Relaxed structures from a DFT study of Al substituting for Si at the coincidence interface of C54 TiSi2(001) with Si-terminated 3C-SiC(111)

They can include metastable forms and reference structures, such as a clean host or a free molecule. Learned potentials proposed many of the starting structures, and made any amorphous part.

A slab (AlC28Si69Ti21, net moment 1 μB), relaxed in r2SCAN with the first 23 atoms held:
119
Lattice="7.1153 4.1324 0 -7.1577 4.1324 0 0 0 36.32" pbc="T T F"
Si 2.013 2.316 14.02
Si -1.06 2.913 13.993
Si 0.956 5.28 13.977
Si -2.12 5.855 14.02
Si -0.066 8.226 14.012
Si -4.133 3.515 14.056
Si 4.022 4.667 14.057
C -3.802 5.279 14.547
C 0.277 1.771 14.618
C -0.731 4.649 14.614
C -2.76 2.281 14.693
C 5.426 3.492 14.686
C 2.333 4.121 14.692
C 1.263 7.054 14.693
Ti -1.344 1.059 16.422
Si 0.933 2.021 16.514
Si -1.376 4.418 16.481
Ti 0.907 5.341 16.52
Si -3.173 2.805 16.6
Si 2.775 3.618 16.587
Si -6.112 3.726 16.58
Si -1.448 6.82 16.588
Ti -3.806 5.271 16.728
Si 2.005 2.318 6.502
Si -1.057 2.916 6.505
Si -4.112 3.499 6.5
Si 4.035 4.677 6.502
Si 0.968 5.273 6.504
Si -2.089 5.854 6.5
Si -0.063 8.226 6.504
C 0.304 1.733 7.104
C -2.753 2.316 7.103
C 5.396 3.494 7.098
C 2.332 4.092 7.1
C -0.728 4.682 7.111
C -3.79 5.271 7.102
C 1.301 7.046 7.101
Si 0.304 1.729 9.001
Si -2.756 2.318 8.999
Si 5.393 3.498 8.995
Si 2.331 4.09 8.998
Si -0.733 4.682 9.003
Si -3.792 5.273 8.999
Si 1.301 7.043 9
C -1.395 1.134 9.617
C 3.695 2.912 9.617
C 0.629 3.502 9.615
C -2.433 4.091 9.619
C -5.487 4.682 9.622
C 2.664 5.857 9.62
C -0.397 6.454 9.615
Si -1.398 1.134 11.507
Si 3.695 2.909 11.511
Si 0.625 3.494 11.501
Si -2.439 4.093 11.512
Si -5.484 4.683 11.516
Si 2.671 5.859 11.512
Si -0.405 6.46 11.501
C 1.986 2.336 12.121
C -1.083 2.905 12.113
C -4.131 3.482 12.143
C 0.964 5.272 12.117
C -2.089 5.87 12.121
C -0.07 8.229 12.126
C 4.029 4.672 12.152
Ti -0.23 3.203 18.558
Si -0.166 0.469 18.717
Si -2.61 1.714 18.679
Ti -4.9 3.18 18.684
Ti 4.454 3.221 18.678
Si 2.184 4.674 18.694
Si -0.289 5.94 18.738
Si 2.1 1.78 18.828
Si -2.562 4.632 18.831
Si -0.265 1.816 20.804
Ti -2.601 3.168 20.849
Si -0.194 4.582 20.808
Ti 2.148 3.232 20.857
Si -4.972 4.567 20.865
Si 4.579 4.584 20.86
Si 2.089 5.947 20.86
Si -2.637 5.971 20.865
Ti -0.246 7.336 20.858
Ti 0.968 1.143 22.971
Si -1.365 2.546 22.977
Si 3.366 2.522 22.978
Si -3.822 3.868 22.988
Si 0.916 3.87 22.983
Si 5.687 3.872 22.97
Ti -1.419 5.256 22.972
Ti 3.333 5.268 22.987
Si 0.985 6.662 22.975
Ti -1.407 1.125 25.09
Si -3.746 2.528 25.125
Si 0.974 2.549 25.114
Si -6.202 3.863 25.097
Si -1.463 3.866 25.14
Si 3.312 3.864 25.095
Ti -3.797 5.275 25.112
Ti 0.944 5.273 25.115
Si -1.398 6.656 25.105
Si -0.108 0.573 27.173
Ti 4.483 3.139 27.215
Si 2.139 4.569 27.219
Si -0.348 5.88 27.223
Si -2.563 1.744 27.267
Si 2.086 1.798 27.253
Ti -4.955 3.206 27.282
Ti -0.241 3.219 27.323
Si -2.634 4.588 27.287
Si 0.226 7.34 29.075
Si -4.339 4.903 29.32
Si 2.4 5.772 29.273
Ti -2.497 3.075 29.375
Ti 2.284 3.238 29.39
Si 4.669 4.57 29.424
Ti -1.845 5.861 29.385
Al -0.019 1.613 29.583
Si -0.03 4.118 29.841

A slab (AlC28Si69Ti21, net moment 1 μB), relaxed in r2SCAN with the first 23 atoms held:
119
Lattice="7.1153 4.1324 0 -7.1577 4.1324 0 0 0 36.32" pbc="T T F"
Si 2.013 2.316 14.02
Si -1.06 2.913 13.993
Si 0.956 5.28 13.977
Si -2.12 5.855 14.02
Si -0.066 8.226 14.012
Si -4.133 3.515 14.056
Si 4.022 4.667 14.057
C -3.802 5.279 14.547
C 0.277 1.771 14.618
C -0.731 4.649 14.614
C -2.76 2.281 14.693
C 5.426 3.492 14.686
C 2.333 4.121 14.692
C 1.263 7.054 14.693
Ti -1.344 1.059 16.422
Si 0.933 2.021 16.514
Si -1.376 4.418 16.481
Ti 0.907 5.341 16.52
Si -3.173 2.805 16.6
Si 2.775 3.618 16.587
Si -6.112 3.726 16.58
Si -1.448 6.82 16.588
Ti -3.806 5.271 16.728
Si 2.005 2.318 6.502
Si -1.057 2.916 6.505
Si -4.112 3.499 6.5
Si 4.035 4.677 6.502
Si 0.969 5.273 6.504
Si -2.089 5.854 6.5
Si -0.063 8.226 6.504
C 0.304 1.733 7.104
C -2.753 2.316 7.103
C 5.397 3.494 7.098
C 2.332 4.092 7.1
C -0.728 4.682 7.111
C -3.79 5.271 7.102
C 1.301 7.046 7.101
Si 0.304 1.729 9.001
Si -2.756 2.318 8.999
Si 5.394 3.498 8.995
Si 2.331 4.09 8.998
Si -0.733 4.682 9.003
Si -3.792 5.273 8.999
Si 1.302 7.043 9
C -1.395 1.134 9.617
C 3.695 2.912 9.617
C 0.629 3.502 9.615
C -2.433 4.091 9.619
C -5.487 4.682 9.622
C 2.664 5.857 9.62
C -0.396 6.454 9.615
Si -1.398 1.134 11.507
Si 3.695 2.909 11.511
Si 0.625 3.494 11.501
Si -2.439 4.093 11.512
Si -5.484 4.683 11.516
Si 2.671 5.859 11.512
Si -0.405 6.46 11.501
C 1.986 2.336 12.121
C -1.083 2.905 12.113
C -4.131 3.482 12.143
C 0.964 5.272 12.117
C -2.089 5.87 12.121
C -0.07 8.229 12.126
C 4.029 4.672 12.152
Ti -0.232 3.2 18.557
Si -0.167 0.465 18.716
Si -2.612 1.71 18.679
Ti -4.902 3.176 18.684
Ti 4.453 3.218 18.679
Si 2.181 4.671 18.695
Si -0.291 5.937 18.739
Si 2.098 1.776 18.827
Si -2.563 4.629 18.831
Si -0.269 1.812 20.8
Ti -2.603 3.165 20.847
Si -0.197 4.577 20.807
Ti 2.146 3.228 20.857
Si -4.976 4.562 20.862
Si 4.578 4.581 20.863
Si 2.09 5.943 20.859
Si -2.641 5.967 20.867
Ti -0.25 7.333 20.859
Ti 0.961 1.138 22.965
Si -1.369 2.536 22.976
Si 3.362 2.521 22.983
Si -3.825 3.866 22.98
Si 0.91 3.861 22.98
Si 5.682 3.863 22.978
Ti -1.422 5.252 22.975
Ti 3.329 5.259 22.99
Si 0.978 6.65 22.971
Ti -1.425 1.123 25.095
Si -3.761 2.534 25.113
Si 0.981 2.547 25.111
Si -6.203 3.853 25.076
Si -1.461 3.856 25.135
Si 3.296 3.86 25.117
Ti -3.798 5.265 25.107
Ti 0.945 5.262 25.111
Si -1.395 6.643 25.12
Si -0.067 0.623 27.125
Si 2.122 1.78 27.237
Ti 4.498 3.136 27.231
Si -0.302 5.864 27.243
Si -2.645 1.759 27.258
Ti -4.987 3.217 27.251
Ti -0.243 3.209 27.331
Si -2.615 4.576 27.287
Si 2.145 4.595 27.273
Si 0.068 7.515 29.033
Si -4.234 4.805 29.28
Ti -2.402 3.028 29.4
Ti 2.263 3.117 29.386
Si 4.504 4.572 29.415
Ti -1.797 5.836 29.395
Si -0.11 1.756 29.506
Al 2.104 5.838 29.46
Si -0.008 4.101 29.91

A slab (AlC28Si69Ti21, net moment 1 μB), relaxed in r2SCAN with the first 23 atoms held:
119
Lattice="7.1153 4.1324 0 -7.1577 4.1324 0 0 0 36.32" pbc="T T F"
Si 2.013 2.316 14.02
Si -1.06 2.913 13.993
Si 0.956 5.28 13.977
Si -2.12 5.855 14.02
Si -0.066 8.226 14.012
Si -4.133 3.515 14.056
Si 4.022 4.667 14.057
C -3.802 5.279 14.547
C 0.277 1.771 14.618
C -0.731 4.649 14.614
C -2.76 2.281 14.693
C 5.426 3.492 14.686
C 2.333 4.121 14.692
C 1.263 7.054 14.693
Ti -1.344 1.059 16.422
Si 0.933 2.021 16.514
Si -1.376 4.418 16.481
Ti 0.907 5.341 16.52
Si -3.173 2.805 16.6
Si 2.775 3.618 16.587
Si -6.112 3.726 16.58
Si -1.448 6.82 16.588
Ti -3.806 5.271 16.728
Si 2.006 2.318 6.502
Si -1.057 2.916 6.504
Si -4.112 3.499 6.5
Si 4.035 4.677 6.502
Si 0.968 5.273 6.504
Si -2.089 5.854 6.5
Si -0.063 8.226 6.503
C 0.304 1.733 7.103
C -2.753 2.316 7.102
C 5.397 3.494 7.097
C 2.332 4.092 7.1
C -0.728 4.682 7.11
C -3.79 5.271 7.102
C 1.301 7.046 7.101
Si 0.304 1.729 9.001
Si -2.756 2.318 8.999
Si 5.394 3.498 8.995
Si 2.331 4.09 8.998
Si -0.733 4.682 9.002
Si -3.792 5.273 8.999
Si 1.302 7.044 9
C -1.395 1.134 9.616
C 3.695 2.912 9.617
C 0.629 3.503 9.615
C -2.433 4.091 9.619
C -5.487 4.682 9.621
C 2.664 5.857 9.62
C -0.396 6.454 9.614
Si -1.398 1.134 11.506
Si 3.695 2.909 11.511
Si 0.625 3.494 11.5
Si -2.439 4.093 11.512
Si -5.484 4.683 11.516
Si 2.671 5.859 11.511
Si -0.405 6.46 11.501
C 1.986 2.336 12.121
C -1.083 2.905 12.113
C -4.131 3.482 12.143
C 0.964 5.272 12.117
C -2.089 5.87 12.121
C -0.07 8.229 12.126
C 4.029 4.672 12.152
Ti -0.229 3.204 18.559
Si -0.165 0.468 18.717
Si -2.611 1.714 18.68
Ti -4.899 3.179 18.683
Ti 4.455 3.221 18.678
Si 2.186 4.675 18.694
Si -0.288 5.941 18.739
Si 2.101 1.778 18.829
Si -2.56 4.632 18.831
Si -0.262 1.816 20.805
Si -0.191 4.582 20.809
Ti -2.597 3.168 20.851
Ti 2.149 3.233 20.856
Si -4.967 4.565 20.864
Si 4.586 4.583 20.863
Si 2.089 5.946 20.86
Si -2.634 5.973 20.865
Ti -0.243 7.336 20.862
Ti 0.973 1.143 22.968
Si -1.36 2.545 22.983
Si 3.368 2.525 22.974
Si -3.819 3.865 22.986
Si 0.921 3.873 22.987
Si 5.692 3.871 22.983
Ti -1.416 5.257 22.971
Ti 3.338 5.272 22.986
Si 0.989 6.66 22.984
Ti -1.396 1.128 25.108
Si -3.744 2.529 25.134
Si 0.979 2.54 25.105
Si -6.205 3.859 25.098
Si -1.466 3.87 25.132
Si 3.323 3.869 25.085
Ti -3.794 5.272 25.104
Ti 0.934 5.275 25.132
Si -1.379 6.647 25.117
Si -0.096 0.539 27.205
Si 2.109 1.796 27.23
Ti 4.494 3.145 27.203
Si 2.144 4.55 27.209
Si -2.583 1.732 27.274
Ti -4.961 3.199 27.292
Ti -0.236 3.224 27.29
Si -2.627 4.592 27.292
Si -0.32 5.953 27.3
Si -4.317 4.847 29.273
Si 2.465 5.721 29.25
Al 0.26 7.458 29.34
Ti -2.434 3.033 29.394
Ti 2.247 3.205 29.378
Ti -1.944 5.898 29.434
Si -0.11 1.828 29.472
Si 4.802 4.451 29.468
Si -0.029 4.273 29.77

A slab (AlC28Si69Ti21, net moment 1 μB), relaxed in r2SCAN with the first 23 atoms held:
119
Lattice="7.1153 4.1324 0 -7.1577 4.1324 0 0 0 36.32" pbc="T T F"
Si 2.013 2.316 14.02
Si -1.06 2.913 13.993
Si 0.956 5.28 13.977
Si -2.12 5.855 14.02
Si -0.066 8.226 14.012
Si -4.133 3.515 14.056
Si 4.022 4.667 14.057
C -3.802 5.279 14.547
C 0.277 1.771 14.618
C -0.731 4.649 14.614
C -2.76 2.281 14.693
C 5.426 3.492 14.686
C 2.333 4.121 14.692
C 1.263 7.054 14.693
Ti -1.344 1.059 16.422
Si 0.933 2.021 16.514
Si -1.376 4.418 16.481
Ti 0.907 5.341 16.52
Si -3.173 2.805 16.6
Si 2.775 3.618 16.587
Si -6.112 3.726 16.58
Si -1.448 6.82 16.588
Ti -3.806 5.271 16.728
Si 2.006 2.318 6.502
Si -1.057 2.916 6.504
Si -4.112 3.499 6.5
Si 4.035 4.677 6.502
Si 0.969 5.273 6.504
Si -2.089 5.854 6.5
Si -0.063 8.226 6.503
C 0.304 1.733 7.103
C -2.753 2.316 7.102
C 5.397 3.494 7.097
C 2.332 4.092 7.099
C -0.728 4.682 7.11
C -3.79 5.271 7.102
C 1.302 7.046 7.101
Si 0.304 1.729 9.001
Si -2.756 2.318 8.999
Si 5.394 3.498 8.995
Si 2.331 4.09 8.998
Si -0.733 4.682 9.003
Si -3.792 5.273 8.999
Si 1.302 7.044 9
C -1.395 1.134 9.616
C 3.695 2.912 9.617
C 0.629 3.503 9.615
C -2.433 4.091 9.619
C -5.487 4.682 9.621
C 2.664 5.857 9.62
C -0.396 6.454 9.614
Si -1.398 1.134 11.506
Si 3.695 2.909 11.511
Si 0.625 3.494 11.501
Si -2.439 4.093 11.512
Si -5.484 4.683 11.516
Si 2.671 5.859 11.511
Si -0.405 6.46 11.501
C 1.986 2.336 12.121
C -1.083 2.905 12.113
C -4.131 3.482 12.143
C 0.964 5.272 12.117
C -2.089 5.87 12.121
C -0.07 8.229 12.126
C 4.029 4.672 12.152
Ti -0.23 3.203 18.56
Si -0.167 0.466 18.716
Si -2.61 1.712 18.678
Ti -4.9 3.179 18.683
Ti 4.453 3.22 18.677
Si 2.183 4.674 18.696
Si -0.288 5.939 18.739
Si 2.099 1.778 18.829
Si -2.561 4.633 18.829
Si -0.262 1.814 20.802
Ti -2.602 3.169 20.844
Si -0.193 4.582 20.814
Ti 2.146 3.231 20.858
Si -4.969 4.566 20.865
Si 4.579 4.581 20.859
Si 2.082 5.946 20.863
Si -2.636 5.968 20.866
Ti -0.244 7.333 20.86
Ti 0.968 1.138 22.969
Si -1.369 2.541 22.967
Si 3.364 2.52 22.98
Si -3.822 3.868 22.985
Si 0.918 3.865 22.993
Si 5.688 3.865 22.968
Ti -1.417 5.259 22.979
Ti 3.334 5.267 22.985
Si 0.985 6.672 22.997
Ti -1.429 1.128 25.059
Si -3.75 2.525 25.127
Si 0.94 2.516 25.128
Si -1.456 3.849 25.123
Si -6.198 3.873 25.117
Si 3.289 3.863 25.088
Ti -3.787 5.269 25.112
Ti 0.933 5.265 25.125
Si -1.389 6.678 25.133
Si -2.575 1.698 27.244
Si 2.05 1.76 27.223
Ti 4.401 3.075 27.211
Si 2.131 4.551 27.222
Al -0.23 0.455 27.293
Ti -4.922 3.175 27.319
Ti -0.243 3.235 27.323
Si -2.568 4.561 27.282
Si -0.308 5.933 27.263
Si -4.138 4.909 29.221
Si 0.412 7.284 29.237
Si 2.482 5.715 29.289
Ti -2.379 3 29.381
Ti 2.284 3.185 29.376
Si 4.761 4.476 29.413
Ti -1.765 5.94 29.402
Si -0.009 1.78 29.534
Si -0.007 4.144 29.862

A slab (AlC28Si69Ti21, net moment 1 μB), relaxed in r2SCAN with the first 23 atoms held:
119
Lattice="7.1153 4.1324 0 -7.1577 4.1324 0 0 0 36.32" pbc="T T F"
Si 2.013 2.316 14.02
Si -1.06 2.913 13.993
Si 0.956 5.28 13.977
Si -2.12 5.855 14.02
Si -0.066 8.226 14.012
Si -4.133 3.515 14.056
Si 4.022 4.667 14.057
C -3.802 5.279 14.547
C 0.277 1.771 14.618
C -0.731 4.649 14.614
C -2.76 2.281 14.693
C 5.426 3.492 14.686
C 2.333 4.121 14.692
C 1.263 7.054 14.693
Ti -1.344 1.059 16.422
Si 0.933 2.021 16.514
Si -1.376 4.418 16.481
Ti 0.907 5.341 16.52
Si -3.173 2.805 16.6
Si 2.775 3.618 16.587
Si -6.112 3.726 16.58
Si -1.448 6.82 16.588
Ti -3.806 5.271 16.728
Si 2.006 2.318 6.502
Si -1.057 2.916 6.505
Si -4.112 3.499 6.5
Si 4.035 4.677 6.502
Si 0.969 5.273 6.504
Si -2.089 5.854 6.5
Si -0.063 8.226 6.503
C 0.304 1.733 7.103
C -2.753 2.316 7.102
C 5.397 3.494 7.098
C 2.332 4.092 7.1
C -0.728 4.682 7.11
C -3.79 5.271 7.102
C 1.302 7.046 7.101
Si 0.304 1.729 9.001
Si -2.756 2.318 8.999
Si 5.394 3.498 8.995
Si 2.331 4.09 8.998
Si -0.733 4.682 9.003
Si -3.792 5.273 8.999
Si 1.302 7.043 9
C -1.395 1.134 9.616
C 3.695 2.912 9.617
C 0.629 3.503 9.615
C -2.433 4.091 9.619
C -5.487 4.682 9.621
C 2.664 5.857 9.62
C -0.396 6.454 9.614
Si -1.398 1.134 11.507
Si 3.695 2.909 11.511
Si 0.625 3.494 11.501
Si -2.439 4.093 11.512
Si -5.484 4.683 11.516
Si 2.671 5.859 11.511
Si -0.405 6.46 11.501
C 1.986 2.336 12.121
C -1.083 2.905 12.113
C -4.131 3.482 12.143
C 0.964 5.272 12.117
C -2.089 5.87 12.121
C -0.07 8.229 12.126
C 4.029 4.672 12.152
Ti -0.229 3.203 18.56
Si -0.166 0.468 18.718
Si -2.611 1.713 18.683
Ti -4.898 3.178 18.682
Ti 4.454 3.221 18.679
Si 2.186 4.676 18.693
Si -0.288 5.942 18.738
Si 2.101 1.775 18.828
Si -2.56 4.63 18.831
Si -0.265 1.814 20.81
Ti 2.15 3.229 20.85
Si -0.192 4.581 20.804
Ti -2.598 3.168 20.854
Si -4.969 4.566 20.866
Si 4.585 4.583 20.867
Si 2.091 5.945 20.857
Si -2.639 5.971 20.866
Ti -0.248 7.337 20.863
Ti 0.97 1.132 22.977
Si -1.367 2.548 22.991
Si 3.365 2.522 22.978
Si -3.819 3.869 22.993
Si 0.92 3.864 22.967
Si 5.689 3.862 22.998
Ti -1.416 5.258 22.967
Ti 3.334 5.273 22.992
Si 0.986 6.663 22.969
Ti -1.392 1.138 25.111
Si -3.739 2.544 25.14
Si 0.993 2.547 25.09
Si -6.193 3.822 25.124
Si -1.442 3.898 25.144
Si 3.329 3.874 25.097
Ti -3.789 5.274 25.117
Ti 0.963 5.263 25.071
Si -1.385 6.643 25.12
Si -0.066 0.572 27.175
Si 2.099 1.817 27.234
Ti 4.476 3.173 27.236
Si 2.096 4.579 27.197
Si -2.591 1.748 27.268
Ti -0.233 3.159 27.276
Ti -4.914 3.253 27.337
Si -2.571 4.644 27.322
Al -0.256 5.904 27.335
Si 2.427 5.747 29.247
Si 0.129 7.561 29.176
Si -4.219 4.937 29.273
Ti -2.452 3.048 29.392
Ti 2.223 3.236 29.384
Si -0.1 1.837 29.498
Si 4.66 4.528 29.511
Ti -1.918 6.034 29.54
Si -0.084 4.253 29.75

A slab (AlC28Si69Ti21, net moment 1 μB), relaxed in r2SCAN with the first 23 atoms held:
119
Lattice="7.1153 4.1324 0 -7.1577 4.1324 0 0 0 36.32" pbc="T T F"
Si 2.013 2.316 14.02
Si -1.06 2.913 13.993
Si 0.956 5.28 13.977
Si -2.12 5.855 14.02
Si -0.066 8.226 14.012
Si -4.133 3.515 14.056
Si 4.022 4.667 14.057
C -3.802 5.279 14.547
C 0.277 1.771 14.618
C -0.731 4.649 14.614
C -2.76 2.281 14.693
C 5.426 3.492 14.686
C 2.333 4.121 14.692
C 1.263 7.054 14.693
Ti -1.344 1.059 16.422
Si 0.933 2.021 16.514
Si -1.376 4.418 16.481
Ti 0.907 5.341 16.52
Si -3.173 2.805 16.6
Si 2.775 3.618 16.587
Si -6.112 3.726 16.58
Si -1.448 6.82 16.588
Ti -3.806 5.271 16.728
Si 2.005 2.318 6.502
Si -1.057 2.916 6.504
Si -4.112 3.499 6.5
Si 4.035 4.677 6.502
Si 0.968 5.273 6.504
Si -2.089 5.854 6.5
Si -0.063 8.226 6.503
C 0.304 1.733 7.103
C -2.753 2.316 7.102
C 5.397 3.494 7.098
C 2.332 4.092 7.1
C -0.728 4.682 7.11
C -3.79 5.271 7.102
C 1.301 7.046 7.101
Si 0.304 1.729 9.001
Si -2.756 2.318 8.999
Si 5.394 3.498 8.995
Si 2.331 4.09 8.998
Si -0.733 4.682 9.003
Si -3.792 5.273 8.999
Si 1.301 7.044 9
C -1.395 1.134 9.616
C 3.695 2.912 9.617
C 0.629 3.503 9.615
C -2.433 4.091 9.619
C -5.487 4.682 9.621
C 2.664 5.857 9.62
C -0.397 6.454 9.614
Si -1.398 1.134 11.506
Si 3.695 2.909 11.511
Si 0.625 3.494 11.501
Si -2.439 4.093 11.512
Si -5.484 4.683 11.516
Si 2.671 5.859 11.512
Si -0.405 6.46 11.501
C 1.986 2.336 12.121
C -1.083 2.905 12.113
C -4.131 3.482 12.143
C 0.964 5.272 12.117
C -2.089 5.87 12.121
C -0.07 8.229 12.126
C 4.029 4.672 12.152
Ti -0.228 3.204 18.558
Si -0.164 0.467 18.717
Si -2.609 1.713 18.679
Ti -4.898 3.179 18.683
Ti 4.455 3.221 18.678
Si 2.186 4.675 18.694
Si -0.288 5.941 18.739
Si 2.1 1.778 18.828
Si -2.56 4.632 18.83
Si -0.26 1.815 20.802
Ti -2.596 3.168 20.848
Si -0.19 4.582 20.808
Ti 2.152 3.232 20.855
Si -4.967 4.565 20.863
Si 4.583 4.584 20.863
Si 2.093 5.946 20.86
Si -2.633 5.971 20.865
Ti -0.242 7.336 20.862
Ti 0.972 1.139 22.967
Si -1.36 2.54 22.977
Si 3.369 2.522 22.973
Si -3.819 3.865 22.983
Si 0.919 3.868 22.979
Si 5.691 3.872 22.977
Ti -1.414 5.256 22.972
Ti 3.335 5.269 22.99
Si 0.992 6.664 22.98
Ti -1.402 1.126 25.101
Si -3.746 2.53 25.137
Si 0.99 2.544 25.103
Si -6.204 3.861 25.103
Si -1.452 3.859 25.124
Si 3.329 3.866 25.096
Ti -3.783 5.271 25.1
Ti 0.953 5.269 25.113
Si -1.386 6.651 25.116
Si -0.108 0.596 27.197
Si 2.111 1.771 27.218
Ti 4.492 3.117 27.218
Si 2.124 4.518 27.208
Si -0.314 5.86 27.235
Si -2.587 1.767 27.26
Ti -4.978 3.197 27.311
Ti -0.229 3.21 27.31
Si -2.623 4.569 27.268
Si 0.18 7.396 29.068
Si 2.639 5.674 29.206
Si -4.247 4.856 29.252
Ti -2.396 3.083 29.378
Ti 2.282 3.159 29.372
Ti -1.802 5.808 29.378
Si -0.059 1.826 29.547
Al 4.935 4.469 29.574
Si 0.049 4.205 29.82

A slab (AlC28Si69Ti21, net moment 7 μB), relaxed in r2SCAN with the first 23 atoms held:
119
Lattice="7.1153 4.1324 0 -7.1577 4.1324 0 0 0 36.32" pbc="T T F"
Si 2.013 2.316 14.02
Si -1.06 2.913 13.993
Si 0.956 5.28 13.977
Si -2.12 5.855 14.02
Si -0.066 8.226 14.012
Si -4.133 3.515 14.056
Si 4.022 4.667 14.057
C -3.802 5.279 14.547
C 0.277 1.771 14.618
C -0.731 4.649 14.614
C -2.76 2.281 14.693
C 5.426 3.492 14.686
C 2.333 4.121 14.692
C 1.263 7.054 14.693
Ti -1.344 1.059 16.422
Si 0.933 2.021 16.514
Si -1.376 4.418 16.481
Ti 0.907 5.341 16.52
Si -3.173 2.805 16.6
Si 2.775 3.618 16.587
Si -6.112 3.726 16.58
Si -1.448 6.82 16.588
Ti -3.806 5.271 16.728
Si 2.005 2.319 6.498
Si -1.055 2.909 6.5
Si -4.116 3.5 6.498
Si 4.033 4.681 6.498
Si 0.972 5.271 6.499
Si -2.091 5.861 6.495
Si -0.061 8.222 6.5
C 0.308 1.728 7.106
C -2.754 2.319 7.104
C 5.396 3.499 7.101
C 2.334 4.09 7.103
C -0.729 4.681 7.102
C -3.789 5.272 7.103
C 1.302 7.042 7.106
Si 0.305 1.727 9.002
Si -2.756 2.319 9
Si 5.393 3.499 8.997
Si 2.332 4.089 8.999
Si -0.733 4.682 8.998
Si -3.791 5.272 9
Si 1.302 7.042 9.002
C -1.395 1.135 9.617
C 3.696 2.911 9.618
C 0.629 3.503 9.613
C -2.432 4.092 9.618
C -5.486 4.681 9.623
C 2.664 5.856 9.621
C -0.397 6.454 9.614
Si -1.398 1.135 11.507
Si 3.695 2.909 11.511
Si 0.625 3.494 11.5
Si -2.438 4.093 11.511
Si -5.484 4.683 11.517
Si 2.671 5.859 11.512
Si -0.405 6.46 11.5
C 1.986 2.336 12.121
C -1.083 2.905 12.113
C -4.131 3.482 12.143
C 0.964 5.272 12.117
C -2.089 5.87 12.121
C -0.07 8.229 12.125
C 4.029 4.672 12.152
Ti -0.23 3.203 18.557
Si -0.165 0.467 18.716
Si -2.61 1.712 18.679
Ti -4.9 3.178 18.684
Ti 4.454 3.22 18.679
Si 2.183 4.673 18.694
Si -0.289 5.94 18.739
Si 2.099 1.778 18.827
Si -2.562 4.632 18.831
Si -0.266 1.814 20.8
Ti -2.6 3.167 20.847
Si -0.194 4.58 20.807
Ti 2.149 3.23 20.857
Si -4.972 4.565 20.862
Si 4.582 4.584 20.863
Si 2.094 5.946 20.859
Si -2.637 5.969 20.867
Ti -0.246 7.335 20.859
Ti 0.966 1.142 22.964
Si -1.364 2.541 22.976
Si 3.367 2.526 22.983
Si -3.82 3.87 22.98
Si 0.915 3.865 22.98
Si 5.687 3.867 22.978
Ti -1.417 5.256 22.975
Ti 3.334 5.264 22.99
Si 0.982 6.655 22.971
Ti -1.419 1.128 25.096
Si -3.755 2.538 25.113
Si 0.987 2.552 25.111
Si -6.197 3.858 25.075
Si -1.455 3.86 25.135
Si 3.302 3.865 25.117
Ti -3.792 5.27 25.107
Ti 0.95 5.267 25.111
Si -1.389 6.647 25.121
Si -0.061 0.63 27.125
Si 2.129 1.786 27.237
Ti 4.503 3.142 27.231
Si -0.296 5.871 27.243
Si -2.639 1.764 27.26
Ti -4.98 3.224 27.25
Ti -0.236 3.216 27.329
Si -2.608 4.582 27.288
Si 2.151 4.601 27.272
Si 0.077 7.521 29.034
Si -4.227 4.811 29.279
Ti -2.394 3.035 29.401
Ti 2.27 3.124 29.386
Si 4.514 4.576 29.419
Ti -1.792 5.847 29.396
Si -0.101 1.764 29.505
Al 2.118 5.844 29.458
Si 0 4.111 29.907
